Relaxed structures from a DFT study of a free-standing (112) film of 8 cation layers cut from tetragonal (P42/nmc) ZrO2; indexed on a 3.6 × 3.6 × 5.2 Å cell, with 3 HCl taken up on each face per 37 Å² cell

They can include metastable forms, forms that only their symmetry keeps from distorting, and reference structures, such as a clean host or a free molecule. Many lattices were held, and may come from another functional. Learned potentials proposed many of the starting structures, and made any amorphous part.

A film (6 Cl, 6 H, 32 O and 16 Zr atoms), relaxed in r2SCAN+rVV10:
60
Lattice="5.0837 0 0 0 7.2749 0 0 0 31.7" pbc="T T F"
Cl 2.084 4.001 6.979
H 1.723 6.105 7.218
Cl 4.072 1.008 7.331
H 0.646 -0.001 7.376
O 1.578 7.008 7.572
H 0.493 1.947 8.415
Cl 4.618 4.994 8.728
O 1.129 2.032 9.167
Zr 2.634 0.44 9.409
Zr 2.418 3.904 9.407
O 3.528 2.308 9.894
O 1.971 5.854 9.984
O 4.249 0.089 10.661
Zr 5.082 2.129 11.214
O 1.334 3.726 11.167
Zr 0.242 5.758 11.266
O 1.565 0.677 11.393
O 3.953 4.213 11.496
O 3.936 1.935 12.886
O 1.448 5.714 12.939
Zr 2.636 4.018 13.037
Zr 2.544 0.414 13.195
O 3.997 6.182 13.19
O 1.406 2.385 13.372
O 3.845 3.907 14.695
O 1.25 0.272 14.774
Zr 0.054 2.283 14.919
Zr 5.081 5.898 14.923
O 1.265 4.283 15.121
O 3.793 0.676 15.15
O 3.825 5.753 16.548
O 1.268 2.143 16.58
Zr 2.539 0.531 16.778
Zr 2.484 4.144 16.778
O 1.283 6.158 16.922
O 3.771 2.518 17.008
O 1.133 4.046 18.325
O 3.616 0.239 18.513
Zr 5.078 6.015 18.505
Zr 4.988 2.415 18.661
O 1.085 0.714 18.761
O 3.687 4.492 18.813
O 3.669 2.215 20.201
O 0.975 5.749 20.306
Zr 2.297 0.667 20.43
O 1.205 2.702 20.531
Zr 2.543 4.296 20.487
O 3.372 6.337 21.041
O 0.566 0.572 21.712
O 4.097 4.117 21.805
Zr 0.123 2.518 22.292
Zr 4.991 5.985 22.289
O 1.412 4.393 22.533
Cl 2.999 1.44 22.968
H 2.047 4.479 23.285
O 0.964 6.696 24.123
H 1.897 6.433 24.32
Cl 3.555 5.423 24.368
H 0.815 0.323 24.48
Cl 0.448 2.423 24.721

A film (6 Cl, 6 H, 32 O and 16 Zr atoms), relaxed in r2SCAN+rVV10:
60
Lattice="5.0837 0 0 0 7.2749 0 0 0 32.3" pbc="T T F"
H 3.069 3.602 7.017
Cl 3.044 0.115 7.204
Cl 1.043 4.525 7.58
H 4.471 3.378 7.702
O 3.497 3.301 7.83
H 4.64 5.545 8.679
Cl 0.503 1.294 8.973
O 4.04 5.636 9.452
Zr 2.762 0.257 9.593
Zr 2.509 4.069 9.714
O 1.627 5.951 10.134
O 3.181 2.205 10.235
O 0.876 3.716 10.908
O 3.784 0.069 11.413
Zr 4.89 2.103 11.537
Zr 0.072 5.775 11.467
O 3.57 4.307 11.667
O 1.145 0.546 11.785
O 1.209 5.556 13.146
O 3.682 2.059 13.204
Zr 2.504 0.358 13.28
O 1.13 2.553 13.438
Zr 2.605 4.039 13.481
O 3.734 6.011 13.66
O 1.297 0.282 14.93
O 3.883 3.871 15.078
Zr 0.093 2.258 15.197
Zr 0.028 5.917 15.188
O 3.9 0.651 15.431
O 1.353 4.299 15.396
O 1.359 2.13 16.802
O 3.881 5.757 16.853
Zr 2.638 0.516 17.039
Zr 2.584 4.132 17.057
O 1.329 6.185 17.176
O 3.851 2.497 17.307
O 1.245 4.032 18.615
O 3.752 0.281 18.751
Zr 0.079 6.026 18.791
Zr 5.079 2.398 18.943
O 1.22 0.734 19.034
O 3.814 4.446 19.092
O 1.137 5.81 20.55
O 3.881 2.144 20.575
Zr 2.411 0.651 20.713
Zr 2.629 4.345 20.745
O 1.376 2.692 20.832
O 3.586 6.343 21.178
O 0.833 0.565 22.076
O 4.157 4.142 22.081
Zr 0.203 2.547 22.515
Zr 5.034 6.041 22.612
O 1.479 4.476 22.776
Cl 3.359 1.132 23.347
H 2.092 4.556 23.549
O 0.964 6.761 24.492
H 1.094 0.449 24.658
Cl 3.694 5.268 24.659
Cl 0.814 2.484 24.907
H 0.548 6.389 25.283

A film (6 Cl, 6 H, 32 O and 16 Zr atoms), relaxed in r2SCAN+rVV10:
60
Lattice="5.0837 0 0 0 7.2749 0 0 0 32.2" pbc="T T F"
H 2.08 0.001 7.005
Cl 2.101 3.763 7.183
Cl 4.114 0.908 7.575
H 0.687 7.021 7.695
O 1.662 6.957 7.817
H 0.509 1.918 8.675
Cl 4.648 4.953 8.964
O 1.113 2.015 9.444
Zr 2.391 3.906 9.57
Zr 2.648 0.45 9.706
O 3.529 2.336 10.129
O 1.974 5.856 10.214
O 4.274 0.097 10.908
O 1.379 3.726 11.393
Zr 0.006 2.16 11.468
Zr 0.268 5.754 11.519
O 1.582 0.675 11.648
O 4.025 4.196 11.796
O 3.926 1.935 13.137
O 1.466 5.709 13.189
Zr 2.646 4.002 13.278
O 4.014 6.198 13.435
Zr 2.551 0.411 13.455
O 1.389 2.389 13.606
O 3.842 3.908 14.946
O 1.249 0.276 15.027
Zr 0.054 2.286 15.17
Zr 0.001 5.895 15.169
O 3.792 0.677 15.402
O 1.263 4.28 15.372
O 1.279 2.15 16.825
O 3.834 5.75 16.796
Zr 2.539 0.534 17.029
Zr 2.486 4.141 17.028
O 1.293 6.153 17.171
O 3.783 2.52 17.252
O 1.152 4.04 18.592
Zr 5.074 6.017 18.743
O 3.611 0.232 18.763
Zr 4.977 2.426 18.922
O 1.075 0.721 19.008
O 3.698 4.494 19.062
O 3.6 2.233 20.404
O 0.958 5.755 20.55
Zr 2.272 0.674 20.679
Zr 2.533 4.271 20.73
O 1.162 2.703 20.805
O 3.35 6.332 21.291
O 0.566 0.573 21.984
O 4.093 4.094 22.07
Zr 4.976 5.979 22.494
Zr 0.146 2.522 22.626
O 1.425 4.415 22.754
Cl 2.976 1.474 23.234
H 2.03 4.512 23.523
O 0.878 6.747 24.382
H 1.853 6.686 24.505
Cl 3.51 5.52 24.624
Cl 0.437 2.666 25.013
H 0.461 6.43 25.195

A film (6 Cl, 6 H, 32 O and 16 Zr atoms), relaxed in r2SCAN+rVV10:
60
Lattice="5.0837 0 0 0 7.2749 0 0 0 31.6" pbc="T T F"
Cl 2.031 4.023 6.983
Cl 3.89 0.901 7.221
H 1.558 6.086 7.192
H 0.442 7.235 7.373
O 1.375 6.966 7.586
H 0.374 1.993 8.315
Cl 4.542 4.872 8.686
O 0.986 2.045 9.084
Zr 2.479 0.411 9.345
Zr 2.285 3.891 9.434
O 3.395 2.256 9.738
O 1.859 5.84 10.023
O 4.235 0.049 10.437
Zr 4.923 2.084 11.053
O 1.171 3.695 11.235
Zr 5.076 5.665 11.177
O 1.583 0.847 11.336
O 3.743 4.086 11.367
O 4.152 1.588 12.837
O 1.202 5.849 12.831
Zr 2.483 4.182 13.032
O 3.751 6.103 13
Zr 2.403 0.444 13.166
O 1.654 2.409 13.642
O 4.234 3.898 14.204
Zr 4.973 5.854 14.718
Zr 4.976 2.112 14.818
O 1.162 0.258 14.891
O 1.712 4.761 15.027
O 3.705 0.439 15.08
O 1.16 2.389 16.47
O 4.252 5.344 16.53
Zr 2.433 0.716 16.728
O 3.7 2.569 16.658
Zr 2.431 4.252 16.841
O 1.686 6.206 17.347
O 4.183 0.416 17.919
Zr 4.943 2.386 18.374
Zr 5.031 5.922 18.531
O 1.209 3.996 18.553
O 1.598 1.236 18.711
O 3.743 4.262 18.722
O 4.111 2.005 20.204
O 1.217 6.001 20.193
O 3.727 6.402 20.336
Zr 2.547 4.43 20.386
Zr 2.381 0.724 20.488
O 1.694 2.774 21.128
O 4.387 4.263 21.545
O 0.835 0.553 21.798
Zr 5.016 2.408 22.176
Zr 4.813 6.209 22.17
O 3.506 0.794 22.405
Cl 2.016 5.225 22.926
H 2.9 0.927 23.171
O 1.545 1.72 23.938
Cl 4.163 3.14 24.385
H 1.02 1.098 24.485
H 1.927 2.391 24.528
Cl 4.715 6.577 24.617
